Relaxed structures: Na2La2AsCl5

In Na2La2AsCl5, every As atom was replaced by N, Sb or Bi. Each began in the structure of Na2La2AsCl5, and the atoms and the lattice relaxed within its symmetry.

Na2La2AsCl5 (I4/mmm), unstable to distortion according to a learned potential, relaxed in r2SCAN+D3(BJ) (VASP):
{"group": "I4/mmm", "cell": {"a": 5.912, "c": 17.936}, "sites": [["As", "2b", 0, 0, 0.5], ["Cl", "2a", 0, 0, 0], ["Cl", "8g", 0, 0.5, 0.153], ["La", "4c", 0, 0.5, 0], ["Na", "4e", 0, 0, 0.3276]]}

Na2La2AsCl5 (I4/mmm), unstable to distortion according to a learned potential, relaxed in rev-vdW-DF2 (VASP):
{"group": "I4/mmm", "cell": {"a": 5.915, "c": 18.01}, "sites": [["As", "2b", 0, 0, 0.5], ["Cl", "2a", 0, 0, 0], ["Cl", "8g", 0, 0.5, 0.1526], ["La", "4c", 0, 0.5, 0], ["Na", "4e", 0, 0, 0.3274]]}

Na2La2AsCl5 (I4/mmm), unstable to distortion according to a learned potential, relaxed in PBEsol+D3(BJ) (SIESTA):
{"group": "I4/mmm", "cell": {"a": 5.819, "c": 17.457}, "sites": [["As", "2b", 0, 0, 0.5], ["Cl", "2a", 0, 0, 0], ["Cl", "8g", 0, 0.5, 0.1559], ["La", "4c", 0, 0.5, 0], ["Na", "4e", 0, 0, 0.3204]]}

Na2La2NCl5 (I4/mmm), unstable to distortion according to a learned potential, relaxed in r2SCAN+D3(BJ) (VASP):
{"group": "I4/mmm", "cell": {"a": 5.503, "c": 17.926}, "sites": [["Cl", "2a", 0, 0, 0], ["Cl", "8g", 0, 0.5, 0.1525], ["La", "4c", 0, 0.5, 0], ["N", "2b", 0, 0, 0.5], ["Na", "4e", 0, 0, 0.3401]]}

Na2La2NCl5 (I4/mmm), unstable to distortion according to a learned potential, relaxed in rev-vdW-DF2 (VASP):
{"group": "I4/mmm", "cell": {"a": 5.515, "c": 18.038}, "sites": [["Cl", "2a", 0, 0, 0], ["Cl", "8g", 0, 0.5, 0.1517], ["La", "4c", 0, 0.5, 0], ["N", "2b", 0, 0, 0.5], ["Na", "4e", 0, 0, 0.3422]]}

Na2La2NCl5 (I4/mmm), unstable to distortion according to a learned potential, relaxed in PBEsol+D3(BJ) (SIESTA):
{"group": "I4/mmm", "cell": {"a": 5.447, "c": 17.497}, "sites": [["Cl", "2a", 0, 0, 0], ["Cl", "8g", 0, 0.5, 0.155], ["La", "4c", 0, 0.5, 0], ["N", "2b", 0, 0, 0.5], ["Na", "4e", 0, 0, 0.3367]]}

Na2La2SbCl5 (I4/mmm), unstable to distortion according to a learned potential, relaxed in r2SCAN+D3(BJ) (VASP):
{"group": "I4/mmm", "cell": {"a": 6.14, "c": 17.904}, "sites": [["Cl", "2a", 0, 0, 0], ["Cl", "8g", 0, 0.5, 0.1533], ["La", "4c", 0, 0.5, 0], ["Na", "4e", 0, 0, 0.3212], ["Sb", "2b", 0, 0, 0.5]]}

Na2La2SbCl5 (I4/mmm), unstable to distortion according to a learned potential, relaxed in rev-vdW-DF2 (VASP):
{"group": "I4/mmm", "cell": {"a": 6.135, "c": 17.976}, "sites": [["Cl", "2a", 0, 0, 0], ["Cl", "8g", 0, 0.5, 0.1529], ["La", "4c", 0, 0.5, 0], ["Na", "4e", 0, 0, 0.3215], ["Sb", "2b", 0, 0, 0.5]]}

Na2La2SbCl5 (I4/mmm), unstable to distortion according to a learned potential, relaxed in PBEsol+D3(BJ) (SIESTA):
{"group": "I4/mmm", "cell": {"a": 6.027, "c": 17.423}, "sites": [["Cl", "2a", 0, 0, 0], ["Cl", "8g", 0, 0.5, 0.1563], ["La", "4c", 0, 0.5, 0], ["Na", "4e", 0, 0, 0.3145], ["Sb", "2b", 0, 0, 0.5]]}

Na2La2BiCl5 (I4/mmm), unstable to distortion according to a learned potential, relaxed in r2SCAN+D3(BJ) (VASP):
{"group": "I4/mmm", "cell": {"a": 6.194, "c": 17.927}, "sites": [["Bi", "2b", 0, 0, 0.5], ["Cl", "2a", 0, 0, 0], ["Cl", "8g", 0, 0.5, 0.1532], ["La", "4c", 0, 0.5, 0], ["Na", "4e", 0, 0, 0.3205]]}

Na2La2BiCl5 (I4/mmm), unstable to distortion according to a learned potential, relaxed in rev-vdW-DF2 (VASP):
{"group": "I4/mmm", "cell": {"a": 6.192, "c": 17.959}, "sites": [["Bi", "2b", 0, 0, 0.5], ["Cl", "2a", 0, 0, 0], ["Cl", "8g", 0, 0.5, 0.1531], ["La", "4c", 0, 0.5, 0], ["Na", "4e", 0, 0, 0.3192]]}

Na2La2BiCl5 (I4/mmm), unstable to distortion according to a learned potential, relaxed in PBEsol+D3(BJ) (SIESTA):
{"group": "I4/mmm", "cell": {"a": 6.086, "c": 17.412}, "sites": [["Bi", "2b", 0, 0, 0.5], ["Cl", "2a", 0, 0, 0], ["Cl", "8g", 0, 0.5, 0.1565], ["La", "4c", 0, 0.5, 0], ["Na", "4e", 0, 0, 0.3123]]}

Na2La2SbCl5 (I4/mmm), held on the lattice of Na2La2AsCl5, relaxed in r2SCAN+D3(BJ) (VASP):
{"group": "I4/mmm", "cell": {"a": 5.913, "c": 17.964}, "sites": [["Cl", "2a", 0, 0, 0], ["Cl", "8g", 0, 0.5, 0.1537], ["La", "4c", 0, 0.5, 0], ["Na", "4e", 0, 0, 0.3178], ["Sb", "2b", 0, 0, 0.5]]}

Na2La2SbCl5 (I4/mmm), held on the lattice of Na2La2AsCl5, relaxed in rev-vdW-DF2 (VASP):
{"group": "I4/mmm", "cell": {"a": 5.915, "c": 18.01}, "sites": [["Cl", "2a", 0, 0, 0], ["Cl", "8g", 0, 0.5, 0.1535], ["La", "4c", 0, 0.5, 0], ["Na", "4e", 0, 0, 0.317], ["Sb", "2b", 0, 0, 0.5]]}

Na2La2SbCl5 (I4/mmm), held on the lattice of Na2La2AsCl5, relaxed in PBEsol+D3(BJ) (SIESTA):
{"group": "I4/mmm", "cell": {"a": 5.818, "c": 17.456}, "sites": [["Cl", "2a", 0, 0, 0], ["Cl", "8g", 0, 0.5, 0.1567], ["La", "4c", 0, 0.5, 0], ["Na", "4e", 0, 0, 0.31], ["Sb", "2b", 0, 0, 0.5]]}
